Relaxed point defects in SiC (Pnnm)

Each is one defect in a periodic cell, named by the atoms that it adds and removes. Nearby atoms may have rearranged, and its site needn't be the most stable one. Unless it was free, the lattice is the bulk crystal's, which may come from another functional.

One interstitial C atom (C73Si72, charge +1, atomic moments summing to 0.5 μB), loosely relaxed in r2SCAN:
145
Lattice="0 -10.1849 0 0 -5.0924 9.2352 -16.0146 0 0" pbc="T T T"
Si -6.201 -9.257 0.033
Si -4.296 -6.779 0.048
C -11.646 -6.599 0.02
C -0.922 -6.112 0
Si -9.915 -5.915 0.043
Si -6.229 -4.307 0.023
C -9.858 -4.025 0.01
Si -11.62 -3.399 0.001
Si -9.804 -0.848 0.009
C -6.008 -6.176 0.104
Si -3.546 -9.318 1.543
C -12.465 -9.148 1.534
C -7.085 -8.665 1.546
C -1.779 -8.65 1.536
Si -14.249 -8.514 1.535
Si -8.964 -8.502 1.527
Si -7.038 -6.763 1.535
C -14.249 -6.622 1.546
C -8.936 -6.588 1.505
Si -3.561 -4.214 1.531
C -12.479 -4.052 1.54
C -7.088 -3.579 1.518
C -1.792 -3.554 1.527
Si -14.253 -3.419 1.534
Si -8.973 -3.416 1.531
Si -7.074 -1.666 1.534
Si -1.766 -1.663 1.523
C -14.222 -1.527 1.525
C -8.942 -1.504 1.533
C -3.556 -1.038 1.52
Si -12.453 -0.867 1.531
Si -1.729 -6.755 1.555
C -3.483 -6.119 1.575
Si -12.49 -5.963 1.552
C -0.919 -11.204 3.048
Si -4.422 -11.855 3.063
C -11.566 -11.69 3.069
C -6.21 -11.205 3.058
Si -15.073 -11.066 3.055
Si -9.784 -11.049 3.076
Si -6.232 -9.31 3.078
Si -0.94 -9.298 3.072
C -15.084 -9.158 3.071
C -9.806 -9.153 3.066
C -4.45 -8.673 3.07
Si -11.59 -8.508 3.069
Si -4.422 -6.762 3.076
C -11.566 -6.597 3.071
C -6.21 -6.113 3.082
C -0.918 -6.112 3.092
Si -15.073 -5.973 3.084
Si -9.784 -5.956 3.063
Si -6.233 -4.217 3.062
Si -0.94 -4.205 3.068
C -15.085 -4.066 3.068
C -9.806 -4.061 3.073
C -4.451 -3.581 3.069
Si -11.59 -3.415 3.07
Si -7.039 -11.855 4.605
Si -1.729 -11.848 4.585
C -14.249 -11.715 4.594
C -8.936 -11.681 4.634
C -3.483 -11.212 4.565
Si -12.49 -11.055 4.587
Si -3.562 -9.306 4.609
C -12.479 -9.144 4.6
C -7.088 -8.672 4.623
C -1.792 -8.647 4.613
Si -14.252 -8.511 4.606
Si -8.973 -8.508 4.608
Si -7.074 -6.758 4.606
Si -1.767 -6.756 4.617
C -14.222 -6.62 4.614
C -8.942 -6.596 4.608
C -3.557 -6.131 4.62
Si -12.453 -5.96 4.609
Si -3.546 -4.226 4.596
C -12.465 -4.056 4.606
C -7.084 -3.572 4.594
C -1.779 -3.557 4.604
Si -14.249 -3.421 4.604
Si -8.963 -3.409 4.612
C -6.011 -11.27 6.037
Si -4.297 -11.872 6.092
C -11.646 -11.691 6.12
C -0.922 -11.204 6.14
Si -15.071 -11.064 6.142
Si -9.916 -11.007 6.095
Si -6.229 -9.4 6.118
Si -0.942 -9.295 6.148
C -15.084 -9.155 6.146
C -9.859 -9.118 6.129
Si -11.62 -8.492 6.139
C -6.217 -6.095 6.142
Si -15.07 -5.974 6.149
Si -9.803 -5.94 6.131
Si -6.201 -4.164 6.107
Si -0.934 -4.203 6.146
C -15.078 -4.066 6.146
C -4.409 -3.592 6.143
Si -11.601 -3.409 6.143
C -4.478 -8.671 6.164
Si -4.427 -6.767 6.161
C -11.573 -6.584 6.153
C -0.932 -6.11 6.152
C -9.799 -4.04 6.161
Si -3.536 -14.41 7.687
C -12.467 -14.229 7.688
C -7.065 -13.725 7.688
C -1.773 -13.742 7.688
Si -14.25 -13.603 7.688
Si -8.973 -13.492 7.687
Si -6.602 -11.9 7.689
Si -1.733 -11.847 7.687
C -14.245 -11.711 7.687
C -9.194 -11.553 7.686
C -3.508 -11.225 7.687
Si -12.482 -11.051 7.687
C -7.935 -10.779 7.692
C -7.365 -9.354 7.688
Si -3.561 -9.312 7.688
C -12.476 -9.139 7.687
C -1.791 -8.65 7.688
Si -14.254 -8.511 7.687
Si -9.009 -8.508 7.687
Si -1.762 -6.758 7.687
C -14.227 -6.618 7.687
C -8.922 -6.587 7.687
Si -7.137 -6.29 7.688
C -3.551 -6.128 7.687
Si -12.46 -5.949 7.688
Si -0.934 -14.388 9.23
C -15.078 -14.251 9.229
C -9.799 -14.224 9.213
C -4.41 -13.776 9.232
Si -11.601 -13.594 9.232
Si -15.071 -11.064 9.233
Si -0.942 -9.296 9.227
C -15.085 -9.155 9.228
C -4.477 -8.671 9.21
Si -4.427 -6.766 9.214
C -11.573 -6.584 9.223
C -6.217 -6.095 9.232
C -0.932 -6.11 9.223
Si -15.07 -5.974 9.225

One interstitial C atom (C73Si72, charge +3, atomic moments summing to 0.5 μB), relaxed in r2SCAN:
145
Lattice="0 -10.1849 0 0 -5.0924 9.2352 -16.0146 0 0" pbc="T T T"
Si -6.229 -9.292 0.002
C -9.795 -9.194 0.003
C -4.45 -8.65 0
Si -11.559 -8.551 0.009
Si -4.446 -6.743 0.002
C -11.567 -6.641 0.007
C -6.222 -6.093 0
C -0.943 -6.109 0.002
Si -15.091 -6.009 0.003
Si -0.966 -4.211 0.021
C -15.097 -4.096 0.036
Si -11.546 -3.411 0.026
Si -4.442 -1.646 0
C -6.22 -0.998 0.002
C -0.943 -1.01 0
Si -15.096 -0.877 0.022
Si -3.574 -9.29 1.534
C -7.072 -8.654 1.547
C -1.792 -8.637 1.536
Si -14.246 -8.531 1.518
Si -8.944 -8.537 1.538
Si -7.061 -6.744 1.54
Si -1.794 -6.746 1.543
C -14.233 -6.643 1.537
C -8.949 -6.631 1.538
C -3.562 -6.104 1.538
Si -12.46 -6.001 1.528
Si -3.574 -4.198 1.542
C -12.466 -4.089 1.503
C -7.072 -3.562 1.529
C -1.792 -3.544 1.541
Si -8.944 -3.445 1.537
Si -7.061 -1.652 1.537
Si -1.794 -1.653 1.534
C -14.233 -1.55 1.54
C -8.95 -1.539 1.538
C -3.562 -1.012 1.538
Si -12.459 -0.91 1.549
C -12.465 -9.184 1.572
Si -14.246 -3.438 1.558
C -15.096 -9.188 3.041
Si -11.544 -8.504 3.049
Si -4.446 -11.836 3.074
C -11.567 -11.732 3.071
C -6.222 -11.186 3.077
C -0.943 -11.202 3.075
Si -15.091 -11.102 3.074
Si -9.779 -11.094 3.08
Si -6.219 -9.295 3.078
Si -0.966 -9.304 3.056
C -9.814 -9.194 3.101
C -4.436 -8.649 3.077
Si -4.442 -6.739 3.076
C -11.574 -6.627 3.083
C -6.22 -6.091 3.076
C -0.943 -6.103 3.077
Si -15.095 -5.969 3.056
Si -9.765 -5.99 3.079
Si -6.229 -4.199 3.075
Si -0.956 -4.192 3.079
C -15.082 -4.079 3.078
C -9.795 -4.102 3.072
C -4.45 -3.558 3.076
Si -11.558 -3.458 3.066
Si -14.331 -8.443 4.49
C -14.237 -11.753 4.61
Si -7.057 -11.839 4.615
Si -1.796 -11.845 4.601
C -8.944 -11.726 4.613
Si -12.445 -11.189 4.621
C -3.56 -11.198 4.617
Si -3.58 -9.295 4.617
C -7.051 -8.65 4.615
C -1.755 -8.634 4.618
Si -8.906 -8.537 4.608
Si -7.047 -6.74 4.615
Si -1.786 -6.729 4.616
C -14.238 -6.617 4.609
C -8.937 -6.634 4.616
C -3.559 -6.105 4.616
Si -12.445 -5.982 4.61
Si -3.576 -4.195 4.616
C -12.456 -4.09 4.609
C -7.067 -3.562 4.614
Si -14.243 -3.465 4.613
C -1.788 -3.543 4.619
Si -8.934 -3.447 4.612
C -12.537 -9.237 4.792
C -11.552 -11.755 6.156
Si -4.447 -11.839 6.155
Si -15.087 -11.178 6.156
C -6.222 -11.185 6.156
C -0.93 -11.193 6.156
Si -9.764 -11.109 6.156
C -13.281 -9.336 6.157
Si -6.22 -9.296 6.156
Si -1.056 -9.341 6.156
C -14.817 -9.235 6.156
C -9.736 -9.206 6.155
C -4.438 -8.65 6.155
Si -11.38 -8.434 6.156
Si -4.44 -6.739 6.156
C -11.549 -6.601 6.156
C -6.216 -6.09 6.156
C -0.942 -6.103 6.156
Si -15.098 -5.976 6.156
Si -9.738 -5.968 6.156
Si -6.228 -4.198 6.156
Si -0.956 -4.194 6.156
C -15.079 -4.082 6.156
C -9.779 -4.096 6.155
C -4.448 -3.56 6.156
Si -11.551 -3.476 6.155
C -12.536 -9.233 7.522
Si -3.576 -14.379 7.695
C -12.456 -14.275 7.703
Si -14.243 -13.65 7.699
C -7.067 -13.747 7.698
C -1.788 -13.728 7.693
Si -8.934 -13.632 7.699
C -14.238 -11.754 7.702
Si -7.057 -11.839 7.697
Si -1.796 -11.845 7.711
C -8.944 -11.726 7.699
Si -12.446 -11.19 7.691
C -3.56 -11.197 7.694
Si -3.58 -9.295 7.694
C -7.051 -8.65 7.696
C -1.755 -8.633 7.695
Si -8.906 -8.537 7.704
Si -7.047 -6.74 7.696
Si -1.786 -6.729 7.696
C -14.238 -6.618 7.703
C -8.938 -6.634 7.695
C -3.559 -6.105 7.696
Si -12.445 -5.982 7.702
Si -14.331 -8.443 7.823
Si -0.956 -14.377 9.233
C -15.083 -14.265 9.234
Si -9.779 -11.094 9.232
Si -6.219 -9.295 9.233
C -9.815 -9.194 9.209
C -4.436 -8.649 9.234
C -11.573 -6.628 9.229
Si -9.766 -5.99 9.232

One interstitial C atom (C73Si72, charge -1, atomic moments summing to 0.5 μB), loosely relaxed in r2SCAN:
145
Lattice="0 -10.1849 0 0 -5.0924 9.2352 -16.0146 0 0" pbc="T T T"
C -11.617 -6.661 0.003
C -6.175 -6.062 0.028
Si -11.655 -3.464 0.023
C -4.316 -3.529 0.043
Si -4.426 -1.629 0.003
C -6.208 -0.971 0.001
Si -6.065 -4.182 0.051
C -9.938 -4.123 0.056
Si -3.567 -9.274 1.524
C -12.458 -9.194 1.53
Si -8.945 -8.551 1.522
C -7.066 -8.636 1.535
C -1.781 -8.635 1.527
Si -14.235 -8.55 1.527
C -14.249 -6.659 1.535
Si -7.065 -6.728 1.521
Si -1.781 -6.744 1.533
C -8.96 -6.638 1.519
C -3.547 -6.098 1.535
Si -12.476 -6.013 1.539
Si -14.26 -3.456 1.547
Si -8.955 -3.464 1.514
C -7.054 -3.547 1.509
C -14.241 -1.563 1.531
C -8.95 -1.558 1.533
Si -7.063 -1.641 1.522
Si -1.778 -1.648 1.537
C -3.551 -0.994 1.54
Si -12.458 -0.915 1.531
Si -3.509 -4.187 1.562
C -12.505 -4.102 1.559
C -1.743 -3.539 1.553
Si -4.443 -11.821 3.072
C -11.577 -11.738 3.069
C -6.226 -11.173 3.068
C -0.94 -11.194 3.07
Si -15.083 -11.093 3.066
Si -9.788 -11.098 3.072
Si -6.228 -9.278 3.07
Si -0.929 -9.289 3.054
C -15.079 -9.189 3.053
C -9.791 -9.203 3.068
Si -11.576 -8.557 3.068
C -4.438 -8.64 3.066
Si -4.443 -6.729 3.068
C -11.577 -6.645 3.071
C -6.226 -6.081 3.073
C -0.94 -6.102 3.069
Si -15.084 -6 3.073
Si -9.789 -6.006 3.068
Si -6.228 -4.186 3.071
Si -0.928 -4.197 3.086
C -15.078 -4.096 3.086
C -9.79 -4.11 3.071
Si -11.576 -3.465 3.072
C -4.438 -3.548 3.074
C -14.25 -11.751 4.604
Si -7.064 -11.821 4.62
Si -1.78 -11.836 4.606
C -8.96 -11.73 4.621
C -3.546 -11.19 4.604
Si -12.476 -11.105 4.6
Si -3.51 -9.28 4.579
C -12.506 -9.194 4.58
Si -8.957 -8.557 4.626
C -7.055 -8.639 4.633
C -1.744 -8.631 4.587
Si -14.26 -8.548 4.592
C -14.241 -6.655 4.608
C -8.951 -6.651 4.606
Si -7.063 -6.734 4.618
Si -1.778 -6.74 4.603
C -3.552 -6.087 4.6
Si -12.458 -6.007 4.609
Si -3.566 -4.182 4.616
C -12.458 -4.101 4.611
Si -14.235 -3.457 4.613
Si -8.944 -3.458 4.617
C -7.064 -3.543 4.607
C -1.78 -3.543 4.614
C -11.618 -11.754 6.137
C -6.172 -11.156 6.112
C -0.946 -11.197 6.147
Si -15.086 -11.095 6.145
Si -9.85 -11.108 6.144
Si -6.07 -9.276 6.094
Si -0.934 -9.29 6.141
C -15.079 -9.187 6.141
C -9.943 -9.215 6.081
Si -11.657 -8.555 6.115
C -4.319 -8.622 6.098
Si -4.426 -6.723 6.137
C -11.588 -6.648 6.148
C -6.209 -6.064 6.14
C -0.944 -6.103 6.146
Si -15.083 -6 6.147
C -15.075 -4.094 6.149
Si -4.438 -11.832 6.151
Si -9.784 -6.029 6.151
Si -6.242 -4.159 6.176
Si -0.941 -4.196 6.151
C -9.793 -4.136 6.15
C -4.438 -3.55 6.152
Si -11.572 -3.476 6.151
Si -3.566 -14.371 7.688
C -12.462 -14.29 7.688
C -7.082 -13.714 7.689
C -1.78 -13.727 7.688
Si -14.238 -13.643 7.688
Si -8.925 -13.646 7.688
C -14.253 -11.752 7.687
C -9.077 -11.792 7.687
Si -1.785 -11.833 7.687
Si -7.224 -11.412 7.686
C -3.553 -11.184 7.687
Si -12.476 -11.11 7.688
C -7.726 -9.541 7.677
Si -3.529 -9.27 7.687
C -12.493 -9.195 7.687
Si -14.258 -8.551 7.688
Si -9.227 -8.626 7.685
C -6.624 -8.57 7.692
C -1.752 -8.633 7.688
C -14.245 -6.657 7.687
C -8.934 -6.741 7.687
Si -7.022 -6.745 7.689
Si -1.779 -6.742 7.688
C -3.553 -6.094 7.688
Si -12.463 -6.01 7.688
Si -0.941 -14.381 9.225
C -15.075 -14.28 9.225
C -9.794 -14.322 9.224
Si -6.242 -14.343 9.201
Si -11.572 -13.661 9.225
C -4.438 -13.734 9.223
Si -4.44 -11.831 9.223
C -0.946 -11.197 9.229
Si -15.087 -11.095 9.229
Si -9.849 -11.108 9.23
Si -0.934 -9.29 9.234
C -15.079 -9.188 9.234
C -11.588 -6.649 9.227
C -0.944 -6.103 9.229
Si -15.083 -6 9.227
Si -9.783 -6.03 9.223

One interstitial Si atom (C72Si73, charge +4), loosely relaxed in r2SCAN:
145
Lattice="0 -10.1849 0 0 -5.0924 9.2352 -16.0146 0 0" pbc="T T T"
Si -6.199 -9.334 0.023
Si -0.935 -9.286 0.001
C -15.075 -9.176 0.001
C -4.444 -8.662 0.002
Si -4.396 -6.757 0.025
C -6.192 -6.12 0.029
C -0.946 -6.097 0.001
Si -15.084 -5.992 0.003
Si -9.815 -5.953 0.03
Si -6.199 -4.229 0.029
Si -0.931 -4.191 0.004
C -15.069 -4.086 0.001
C -9.822 -4.062 0.03
Si -11.618 -3.424 0.025
C -11.57 -1.52 0.003
C -0.94 -1.007 0.001
Si -15.08 -0.897 0.001
Si -9.815 -0.848 0.024
Si -3.541 -9.293 1.539
C -12.448 -9.168 1.536
C -7.066 -8.662 1.533
C -1.779 -8.633 1.538
Si -14.241 -8.532 1.536
Si -8.941 -8.523 1.533
Si -1.761 -6.743 1.544
C -14.228 -6.642 1.536
C -8.933 -6.615 1.528
C -3.548 -6.103 1.548
Si -12.465 -5.985 1.541
Si -3.549 -4.196 1.54
C -12.466 -4.078 1.548
C -7.082 -3.568 1.529
C -1.786 -3.54 1.536
Si -14.253 -3.439 1.543
Si -7.073 -1.66 1.534
Si -1.773 -1.65 1.536
C -14.235 -1.549 1.538
C -8.948 -1.52 1.533
C -3.566 -1.015 1.536
Si -12.473 -0.889 1.54
Si -7.057 -6.755 1.561
Si -8.957 -3.428 1.561
Si -4.433 -11.839 3.068
C -11.578 -11.718 3.077
C -6.226 -11.189 3.073
C -0.951 -11.187 3.076
Si -15.088 -11.085 3.073
Si -9.815 -11.07 3.053
Si -6.198 -9.299 3.052
Si -0.926 -9.281 3.073
C -15.062 -9.179 3.076
C -9.787 -9.179 3.072
C -4.436 -8.65 3.076
Si -11.581 -8.529 3.069
Si -4.42 -6.738 3.081
C -11.565 -6.627 3.072
C -6.21 -6.092 3.079
C -0.934 -6.099 3.078
Si -15.075 -5.988 3.076
Si -9.802 -5.981 3.065
Si -6.214 -4.202 3.065
Si -0.939 -4.193 3.076
C -15.079 -4.082 3.078
C -9.804 -4.091 3.078
C -4.45 -3.556 3.072
Si -11.594 -3.445 3.081
Si -7.086 -11.871 4.561
Si -1.764 -11.836 4.617
C -14.249 -11.739 4.611
C -8.974 -11.73 4.6
C -3.578 -11.185 4.617
Si -12.5 -11.09 4.589
Si -3.513 -9.278 4.588
C -12.436 -9.183 4.618
C -7.041 -8.639 4.601
C -1.765 -8.628 4.611
Si -14.251 -8.531 4.618
Si -8.928 -8.498 4.56
Si -7.057 -6.713 4.602
Si -1.758 -6.735 4.615
C -14.227 -6.645 4.617
C -8.938 -6.615 4.616
C -3.551 -6.089 4.615
Si -12.465 -5.998 4.602
Si -3.549 -4.183 4.602
C -12.462 -4.093 4.616
C -7.076 -3.568 4.616
Si -8.956 -3.471 4.602
C -1.787 -3.537 4.617
Si -14.256 -3.447 4.616
Si -9.966 -11.223 6.064
Si -6.047 -9.146 6.063
Si -9.807 -5.965 6.135
Si -6.207 -4.219 6.135
C -11.664 -11.755 6.157
Si -4.37 -11.837 6.159
C -0.945 -11.19 6.155
Si -15.083 -11.085 6.156
C -6.371 -11.108 6.173
C -9.642 -9.261 6.174
Si -0.931 -9.283 6.156
C -15.07 -9.178 6.155
C -4.349 -8.613 6.157
Si -11.645 -8.53 6.16
Si -4.39 -6.702 6.156
C -11.555 -6.64 6.156
C -6.213 -6.116 6.155
C -0.936 -6.101 6.157
Si -15.076 -5.988 6.155
Si -0.939 -4.195 6.155
C -15.078 -4.082 6.158
C -9.802 -4.067 6.154
Si -11.624 -3.481 6.157
C -4.459 -3.543 6.156
Si -8.009 -10.182 6.723
Si -3.545 -14.376 7.705
C -12.461 -14.273 7.699
C -7.061 -13.812 7.697
Si -8.929 -13.664 7.679
C -1.784 -13.725 7.695
Si -14.255 -13.63 7.698
Si -1.756 -11.839 7.694
C -14.245 -11.736 7.7
C -8.891 -11.614 7.662
C -3.57 -11.192 7.7
Si -12.496 -11.084 7.715
Si -3.519 -9.284 7.715
C -12.445 -9.176 7.7
C -7.121 -8.753 7.661
C -1.769 -8.632 7.701
Si -14.258 -8.529 7.695
Si -7.085 -6.704 7.68
Si -1.759 -6.738 7.698
C -14.23 -6.643 7.695
C -8.953 -6.557 7.697
C -3.553 -6.096 7.699
Si -12.469 -5.992 7.705
Si -6.931 -12 7.804
Si -9.086 -8.367 7.805
C -9.788 -14.23 9.222
Si -11.592 -13.618 9.23
C -11.564 -11.709 9.223
C -4.45 -8.657 9.223
Si -4.422 -6.749 9.231
C -6.226 -6.138 9.223

One interstitial Si atom (C72Si73, charge +3, atomic moments summing to 0.5 μB), loosely relaxed in r2SCAN:
145
Lattice="0 -10.1849 0 0 -5.0924 9.2352 -16.0146 0 0" pbc="T T T"
Si -6.205 -9.337 0.017
Si -0.936 -9.289 0.001
C -15.076 -9.172 0.001
C -4.444 -8.669 0
Si -4.392 -6.762 0.024
C -6.185 -6.122 0.032
C -0.939 -6.103 0.004
Si -15.081 -5.988 0.005
Si -9.806 -5.951 0.027
Si -6.208 -4.232 0.026
Si -0.933 -4.195 0.005
C -15.075 -4.08 0.004
C -9.83 -4.061 0.032
Si -11.622 -3.421 0.024
C -11.57 -1.513 0.001
C -0.938 -1.01 0.001
Si -15.078 -0.894 0.001
Si -9.809 -0.846 0.018
Si -3.546 -9.298 1.539
C -12.449 -9.162 1.536
C -7.068 -8.665 1.528
C -1.781 -8.638 1.538
Si -14.241 -8.53 1.537
Si -8.944 -8.521 1.533
Si -1.761 -6.746 1.545
C -14.225 -6.638 1.537
C -8.93 -6.613 1.531
C -3.545 -6.108 1.549
Si -12.461 -5.981 1.542
Si -3.553 -4.201 1.541
C -12.469 -4.074 1.549
C -7.085 -3.57 1.531
C -1.788 -3.544 1.538
Si -14.254 -3.436 1.545
Si -7.07 -1.661 1.534
Si -1.773 -1.653 1.537
C -14.233 -1.545 1.538
C -8.945 -1.517 1.53
C -3.565 -1.02 1.536
Si -12.469 -0.884 1.54
Si -7.053 -6.757 1.559
Si -8.961 -3.425 1.559
Si -4.432 -11.842 3.073
C -11.576 -11.711 3.077
C -6.223 -11.192 3.073
C -0.947 -11.192 3.076
Si -15.085 -11.082 3.073
Si -9.807 -11.068 3.055
Si -6.207 -9.3 3.054
Si -0.928 -9.285 3.073
C -15.067 -9.175 3.077
C -9.79 -9.175 3.073
C -4.438 -8.656 3.076
Si -11.582 -8.526 3.073
Si -4.422 -6.744 3.081
C -11.565 -6.622 3.074
C -6.206 -6.091 3.076
C -0.932 -6.102 3.079
Si -15.073 -5.986 3.078
Si -9.797 -5.979 3.067
Si -6.217 -4.203 3.066
Si -0.941 -4.196 3.078
C -15.082 -4.08 3.079
C -9.807 -4.091 3.075
C -4.449 -3.56 3.074
Si -11.592 -3.439 3.081
Si -7.073 -11.867 4.579
Si -1.766 -11.839 4.617
C -14.248 -11.733 4.611
C -8.971 -11.737 4.594
C -3.569 -11.196 4.62
Si -12.496 -11.079 4.592
Si -3.518 -9.288 4.592
C -12.445 -9.172 4.621
C -7.043 -8.631 4.594
C -1.767 -8.634 4.611
Si -14.248 -8.528 4.618
Si -8.94 -8.501 4.578
Si -7.055 -6.718 4.6
Si -1.76 -6.741 4.616
C -14.228 -6.64 4.617
C -8.938 -6.609 4.615
C -3.55 -6.099 4.614
Si -12.464 -5.988 4.606
Si -3.55 -4.194 4.606
C -12.464 -4.083 4.615
C -7.076 -3.572 4.615
Si -8.958 -3.465 4.6
C -1.786 -3.543 4.617
Si -14.254 -3.441 4.616
Si -9.956 -11.176 6.056
Si -6.058 -9.194 6.056
Si -9.807 -5.959 6.135
Si -6.207 -4.224 6.135
Si -4.386 -11.852 6.167
C -11.656 -11.744 6.155
C -6.262 -11.164 6.177
C -0.941 -11.194 6.157
Si -15.081 -11.081 6.156
Si -0.933 -9.287 6.157
C -15.073 -9.174 6.157
C -9.752 -9.205 6.178
C -4.358 -8.624 6.155
Si -11.629 -8.516 6.168
Si -4.395 -6.717 6.155
C -11.566 -6.617 6.157
C -6.212 -6.121 6.155
C -0.937 -6.104 6.157
Si -15.076 -5.986 6.156
Si -0.938 -4.196 6.156
C -15.077 -4.079 6.157
C -9.803 -4.062 6.154
C -4.447 -3.567 6.156
Si -11.619 -3.466 6.156
Si -8.009 -10.182 6.695
Si -3.545 -14.387 7.701
C -12.462 -14.262 7.7
C -7.06 -13.807 7.695
C -1.782 -13.73 7.696
Si -14.253 -13.624 7.698
Si -8.929 -13.641 7.675
Si -1.756 -11.841 7.698
C -14.243 -11.73 7.701
C -8.893 -11.615 7.664
C -3.554 -11.203 7.705
Si -12.49 -11.073 7.712
Si -3.524 -9.295 7.711
C -12.461 -9.165 7.705
C -7.12 -8.751 7.664
C -1.772 -8.637 7.702
Si -14.258 -8.527 7.699
Si -7.085 -6.728 7.676
Si -1.762 -6.744 7.698
C -14.231 -6.638 7.696
C -8.954 -6.562 7.695
C -3.552 -6.106 7.7
Si -12.469 -5.981 7.702
Si -6.905 -11.992 7.789
Si -9.11 -8.376 7.79
C -9.789 -14.227 9.218
Si -11.589 -13.612 9.231
C -11.562 -11.703 9.224
C -4.452 -8.664 9.223
Si -4.425 -6.756 9.231
C -6.225 -6.141 9.22
